Relaxed structures: Pmmn Cu3Sn(001) on Cmc21 SrBi2Ta2O9(110)

3 cells of Cu3Sn(001) on 1 of SrBi2Ta2O9(110), with [010] along [001]; the film is strained by +1.1% and −1.3% in the plane and +0.3% along its normal. The learned potential PET-MAD placed the film on the substrate, for up to three pairs of terminations. DFT then relaxed up to 6 Å on each side of the interface, with the rest of the substrate held and the rest of the film rigid, and the same atoms of each slab alone.

The strained slab of Pmmn Cu3Sn(001) alone (54 Cu and 18 Sn atoms), relaxed in r2SCAN+rVV10:
72
Lattice="5.518 0 0 0 12.6828 0 0 0 25.92" pbc="T T F"
Sn 4.441 2.443 6.421
Sn 4.441 6.67 6.421
Sn 4.441 10.898 6.421
Cu 1.682 2.443 6.904
Cu 1.682 6.67 6.904
Cu 1.682 10.898 6.904
Cu 0.301 0.329 7.421
Cu 3.063 0.329 7.421
Cu 0.301 4.556 7.421
Cu 3.063 4.556 7.421
Cu 0.301 8.784 7.421
Cu 3.063 8.784 7.421
Cu 0.228 2.443 8.904
Cu 3.135 2.443 8.905
Cu 0.228 6.67 8.904
Cu 3.135 6.67 8.905
Cu 0.228 10.898 8.904
Cu 3.135 10.898 8.905
Cu 4.441 0.329 9.58
Cu 4.441 4.557 9.58
Cu 4.441 8.784 9.58
Sn 1.682 0.329 9.772
Sn 1.682 4.557 9.772
Sn 1.682 8.784 9.772
Sn 4.442 2.443 11.322
Sn 4.442 6.671 11.322
Sn 4.442 10.898 11.322
Cu 1.683 2.443 11.515
Cu 1.683 6.671 11.515
Cu 1.683 10.898 11.515
Cu 0.322 0.329 12.2
Cu 3.043 0.33 12.2
Cu 0.322 4.556 12.2
Cu 3.043 4.558 12.2
Cu 0.322 8.784 12.2
Cu 3.043 8.785 12.2
Cu 0.285 2.444 13.686
Cu 3.082 2.442 13.685
Cu 0.285 6.671 13.686
Cu 3.082 6.669 13.685
Cu 0.285 10.899 13.686
Cu 3.082 10.897 13.685
Cu 4.442 0.329 14.377
Cu 4.442 4.556 14.377
Cu 4.442 8.784 14.377
Sn 1.682 0.33 14.568
Sn 1.682 4.557 14.568
Sn 1.682 8.785 14.568
Sn 4.441 2.442 16.074
Sn 4.441 6.67 16.074
Sn 4.441 10.897 16.074
Cu 1.68 2.442 16.315
Cu 1.68 6.669 16.315
Cu 1.68 10.897 16.315
Cu 0.36 0.328 16.932
Cu 3.002 0.329 16.934
Cu 0.36 4.555 16.932
Cu 3.002 4.556 16.934
Cu 0.36 8.783 16.932
Cu 3.002 8.784 16.934
Cu 0.274 2.441 18.451
Cu 3.088 2.442 18.453
Cu 0.274 6.668 18.451
Cu 3.088 6.669 18.453
Cu 0.274 10.896 18.451
Cu 3.088 10.897 18.453
Cu 4.442 0.327 18.965
Cu 4.442 4.554 18.965
Cu 4.442 8.782 18.965
Sn 1.68 0.33 19.381
Sn 1.68 4.558 19.381
Sn 1.68 8.786 19.381

The interface (16 Bi, 54 Cu, 72 O, 18 Sn, 8 Sr and 16 Ta atoms), relaxed in r2SCAN+rVV10:
184
Lattice="5.518 0 0 0 12.6828 0 0 0 50.4" pbc="T T F"
O 1.288 2.88 7.127
O 3.264 0.934 8.026
O 1.29 6.803 7.962
Bi 5.273 12.46 7.98
O 3.148 4.703 8.2
Ta 2.679 2.717 8.274
Sr 0.076 4.666 8.392
O 1.182 10.9 8.742
O 4.048 10.924 8.746
Ta 2.616 6.498 9.15
O 4.353 2.807 9.662
O 1.596 2.759 9.787
O 2.967 8.201 9.842
Bi 5.343 9.416 9.8
O 0.129 0.379 9.974
Bi 2.545 11.751 10.132
O 1.507 5.699 10.408
O 4.311 5.867 10.383
Ta 0.049 2.052 10.929
O 1.322 10.308 11.352
O 4.072 10.301 11.41
Sr 2.893 3.949 11.508
O 0.139 3.878 11.743
Ta 0.047 5.983 11.826
O 0.293 7.828 11.871
O 1.54 1.565 12.227
O 4.296 1.582 12.307
Bi 2.533 8.765 12.261
O 1.605 5.697 13.09
Bi 5.305 11.14 13.181
O 4.364 5.646 13.32
Ta 2.833 1.266 13.648
O 2.911 12.071 13.578
O 2.891 3.369 13.875
O 1.296 9.641 14.037
Sr 0.034 3.321 14.088
O 4.055 9.617 14.143
Ta 2.833 5.368 14.565
O 1.41 1.364 14.991
O 4.169 1.327 15.156
O 2.911 7.098 15.301
Bi 5.305 8.108 15.338
Bi 2.546 10.609 15.555
O 0.152 11.62 15.593
O 1.41 4.707 15.738
O 4.169 4.671 15.903
Ta 0.073 0.667 16.329
Sr 2.792 2.714 16.805
O 1.296 9.101 16.751
O 4.055 9.077 16.857
O 0.132 2.666 17.019
Ta 0.073 4.769 17.245
O 0.152 6.647 17.316
O 1.605 0.389 17.573
Bi 2.546 7.578 17.712
O 4.364 0.338 17.804
O 1.605 4.49 18.49
Bi 5.305 9.933 18.581
O 4.364 4.439 18.72
Ta 2.833 0.059 19.048
O 2.911 10.864 18.978
O 2.891 2.162 19.275
O 1.296 8.434 19.436
Sr 0.034 2.114 19.488
O 4.055 8.41 19.543
Ta 2.833 4.161 19.965
O 1.41 0.157 20.391
O 4.169 0.12 20.555
O 2.911 5.891 20.701
Bi 5.305 6.901 20.738
Bi 2.546 9.402 20.955
O 0.152 10.413 20.993
O 1.41 3.501 21.138
O 4.169 3.464 21.303
Ta 0.073 12.143 21.728
Sr 2.792 1.507 22.205
O 1.296 7.894 22.151
O 4.055 7.87 22.257
O 0.132 1.459 22.419
Ta 0.073 3.562 22.645
O 0.152 5.44 22.716
O 1.605 11.865 22.973
Bi 2.546 6.371 23.112
O 4.364 11.813 23.204
O 4.281 3.179 24.017
O 1.526 3.278 23.963
Bi 5.325 8.742 24.013
O 3.072 9.676 24.388
Ta 2.803 11.507 24.464
O 2.745 0.938 24.621
Sr 0.129 0.842 24.811
O 4.158 7.185 24.941
O 1.42 7.305 24.898
Ta 2.827 2.857 25.323
O 1.49 11.497 25.914
O 4.196 11.78 25.935
O 3.033 4.591 26.087
Bi 0.132 5.767 26.16
O 4.273 2.036 26.436
Bi 2.853 8.095 26.483
O 5.421 9.281 26.464
O 1.554 2.323 26.707
Ta 5.38 10.994 27.172
O 1.597 6.544 27.598
O 4.257 6.668 27.578
Sr 2.765 0.234 27.77
O 0.289 0.274 27.832
Ta 5.42 2.247 27.925
O 5.353 4.159 27.938
Bi 3.119 4.987 28.229
O 4.131 10.845 28.546
O 3.923 2.017 29.039
Sn 1.249 10.812 30.236
Sn 1.139 6.722 30.371
Cu 3.989 10.856 30.542
Sn 1.287 2.452 30.588
Cu 4.001 2.416 30.914
Cu 3.954 6.654 30.879
Cu 2.541 0.257 31.438
Cu 5.434 0.277 31.43
Cu 2.587 8.74 31.362
Cu 5.342 8.767 31.37
Cu 2.565 4.608 31.461
Cu 5.386 4.585 31.461
Cu 2.577 10.843 32.707
Cu 5.43 10.861 32.685
Cu 2.579 2.418 32.928
Cu 5.408 2.42 32.916
Cu 2.524 6.683 32.921
Cu 5.408 6.683 32.931
Cu 1.221 8.791 33.544
Cu 1.229 0.283 33.613
Cu 1.219 4.554 33.643
Sn 3.989 0.249 33.741
Sn 3.982 8.807 33.738
Sn 3.978 4.561 33.759
Sn 1.223 10.875 35.247
Sn 1.224 2.417 35.305
Sn 1.226 6.672 35.323
Cu 3.984 2.416 35.463
Cu 3.984 6.671 35.496
Cu 3.98 10.88 35.544
Cu 2.622 0.314 36.179
Cu 5.343 0.315 36.179
Cu 2.622 4.541 36.179
Cu 5.343 4.543 36.179
Cu 2.622 8.769 36.179
Cu 5.343 8.77 36.179
Cu 2.585 2.429 37.664
Cu 5.382 2.427 37.664
Cu 2.585 6.656 37.664
Cu 5.382 6.654 37.664
Cu 2.585 10.884 37.664
Cu 5.382 10.882 37.664
Cu 1.224 0.314 38.355
Cu 1.224 4.541 38.355
Cu 1.224 8.769 38.355
Sn 3.982 0.315 38.547
Sn 3.982 4.542 38.547
Sn 3.982 8.77 38.547
Sn 1.222 2.427 40.053
Sn 1.222 6.655 40.053
Sn 1.222 10.882 40.053
Cu 3.98 2.427 40.293
Cu 3.98 6.654 40.293
Cu 3.98 10.882 40.293
Cu 2.66 0.312 40.91
Cu 5.302 0.313 40.912
Cu 2.66 4.54 40.91
Cu 5.302 4.541 40.912
Cu 2.66 8.768 40.91
Cu 5.302 8.769 40.912
Cu 2.574 2.426 42.43
Cu 5.388 2.427 42.432
Cu 2.574 6.653 42.43
Cu 5.388 6.654 42.432
Cu 2.574 10.881 42.43
Cu 5.388 10.882 42.432
Cu 1.224 0.312 42.944
Cu 1.224 4.539 42.944
Cu 1.224 8.767 42.944
Sn 3.98 0.315 43.36
Sn 3.98 4.543 43.36
Sn 3.98 8.771 43.36

The interface (16 Bi, 54 Cu, 72 O, 18 Sn, 8 Sr and 16 Ta atoms), relaxed in r2SCAN+rVV10:
184
Lattice="5.518 0 0 0 12.6828 0 0 0 50.4" pbc="T T F"
O 4.888 2.201 6.988
Bi 0.32 9.381 7.321
O 5.447 12.064 7.831
O 3.933 5.927 7.988
O 0.869 7.466 8.125
Sr 3.056 3.654 8.229
Ta 0.062 1.148 8.262
O 0.527 4.237 8.728
O 1.656 10.076 8.721
O 4.484 9.497 8.866
Ta 5.47 5.964 8.968
O 1.774 1.57 9.102
O 4.438 1.563 9.697
Bi 2.668 8.486 9.774
Bi 5.435 10.914 10.293
O 1.587 6.089 10.43
O 4.462 5.836 10.631
Ta 2.801 1.253 10.837
O 2.75 12.109 10.804
O 2.883 3.492 10.883
Sr 0.026 3.424 11.225
O 1.299 9.51 11.276
O 3.99 9.579 11.384
Ta 2.802 5.403 11.691
O 1.363 1.459 12.11
O 4.122 1.345 12.334
O 2.995 7.088 12.596
Bi 5.258 7.982 12.61
Bi 2.546 10.609 12.741
O 0.152 11.62 12.779
O 1.41 4.707 12.924
O 4.169 4.671 13.089
Ta 0.073 0.667 13.515
O 1.296 9.101 13.937
Sr 2.792 2.714 13.991
O 4.055 9.077 14.043
O 0.132 2.666 14.205
Ta 0.073 4.769 14.432
O 0.152 6.647 14.502
O 1.605 0.389 14.759
Bi 2.546 7.578 14.899
O 4.364 0.338 14.99
O 1.605 4.49 15.676
Bi 5.305 9.933 15.767
O 4.364 4.439 15.906
Ta 2.833 0.059 16.234
O 2.911 10.864 16.164
O 2.891 2.162 16.461
O 1.296 8.434 16.623
Sr 0.034 2.114 16.674
O 4.055 8.41 16.729
Ta 2.833 4.161 17.151
O 1.41 0.157 17.577
O 4.169 0.12 17.742
O 2.911 5.891 17.887
Bi 5.305 6.901 17.924
Bi 2.546 9.402 18.141
O 0.152 10.413 18.179
O 1.41 3.501 18.324
O 4.169 3.464 18.489
Ta 0.073 12.143 18.914
O 1.296 7.894 19.337
Sr 2.792 1.507 19.391
O 4.055 7.87 19.443
O 0.132 1.459 19.605
Ta 0.073 3.562 19.831
O 0.152 5.44 19.902
O 1.605 11.865 20.159
Bi 2.546 6.371 20.298
O 4.364 11.813 20.39
O 1.605 3.283 21.076
Bi 5.305 8.726 21.167
O 4.364 3.232 21.306
O 2.911 9.657 21.563
Ta 2.833 11.535 21.634
O 2.891 0.955 21.861
O 1.296 7.227 22.022
Sr 0.034 0.907 22.074
O 4.055 7.203 22.129
Ta 2.833 2.954 22.551
O 1.41 11.633 22.977
O 4.16 11.628 23.152
O 3.01 4.649 23.286
Bi 5.304 5.674 23.298
Bi 2.574 8.236 23.458
O 0.045 9.235 23.552
O 4.218 2.146 23.799
O 1.441 2.306 23.839
Ta 0.001 10.952 24.363
O 1.256 6.698 24.684
O 4.089 6.824 24.74
Sr 2.769 0.293 24.812
O 0.175 0.159 25.098
Ta 0.022 2.401 25.218
O 5.414 4.224 25.273
O 1.583 10.352 25.538
O 4.275 10.604 25.803
Bi 2.87 5.434 25.955
Bi 0.084 7.808 26.183
O 3.976 1.963 26.398
O 1.199 1.963 26.774
Ta 2.642 10.449 27.116
O 1.96 7.057 27.157
O 4.537 6.308 27.308
O 2.812 12.262 27.382
Sr 5.401 12.573 27.651
Ta 2.815 2.271 27.872
O 2.857 4.043 28.104
O 3.743 9.204 28.071
O 1.141 10.25 28.308
Bi 3.319 7.218 28.85
O 3.998 1.447 29.056
Sn 1.018 9.96 30.409
Sn 1.104 1.503 30.518
Sn 0.937 5.593 30.488
Cu 3.859 1.454 30.975
Cu 3.793 9.928 30.991
Cu 3.795 5.616 31.135
Cu 5.213 7.825 31.506
Cu 2.391 12.006 31.546
Cu 5.27 12.018 31.524
Cu 2.37 3.594 31.6
Cu 5.219 3.56 31.623
Cu 2.286 7.867 31.555
Cu 2.383 1.459 32.958
Cu 5.292 1.454 32.974
Cu 2.261 5.736 32.994
Cu 2.349 9.95 33.04
Cu 5.229 9.936 33.038
Cu 5.244 5.721 33.079
Cu 1.04 3.59 33.782
Cu 1.001 7.845 33.767
Sn 3.771 7.828 33.839
Cu 1.05 12.041 33.767
Sn 3.789 3.588 33.892
Sn 3.816 12.06 33.857
Sn 1.041 1.482 35.42
Sn 1.046 5.713 35.456
Sn 1.037 9.943 35.456
Cu 3.795 1.479 35.637
Cu 3.804 5.725 35.618
Cu 3.799 9.94 35.652
Cu 2.438 3.6 36.316
Cu 5.159 3.601 36.316
Cu 2.438 7.827 36.316
Cu 5.159 7.829 36.316
Cu 2.438 12.055 36.316
Cu 5.159 12.056 36.316
Cu 2.401 1.487 37.801
Cu 5.199 1.485 37.801
Cu 2.401 5.715 37.801
Cu 5.199 5.713 37.801
Cu 2.401 9.942 37.801
Cu 5.199 9.94 37.801
Cu 1.04 3.6 38.492
Cu 1.04 7.827 38.492
Cu 1.04 12.055 38.492
Sn 3.799 3.601 38.684
Sn 3.799 7.828 38.684
Sn 3.799 12.056 38.684
Sn 1.039 1.485 40.19
Sn 1.039 5.713 40.19
Sn 1.039 9.941 40.19
Cu 3.796 1.485 40.43
Cu 3.796 5.713 40.43
Cu 3.796 9.94 40.43
Cu 2.477 3.599 41.047
Cu 5.118 3.6 41.049
Cu 2.477 7.826 41.047
Cu 5.118 7.827 41.049
Cu 2.477 12.054 41.047
Cu 5.118 12.055 41.049
Cu 2.39 1.484 42.567
Cu 5.204 1.485 42.569
Cu 2.39 5.712 42.567
Cu 5.204 5.713 42.569
Cu 2.39 9.94 42.567
Cu 5.204 9.94 42.569
Cu 1.04 3.598 43.081
Cu 1.04 7.825 43.081
Cu 1.04 12.053 43.081
Sn 3.796 3.601 43.497
Sn 3.796 7.829 43.497
Sn 3.796 12.057 43.497
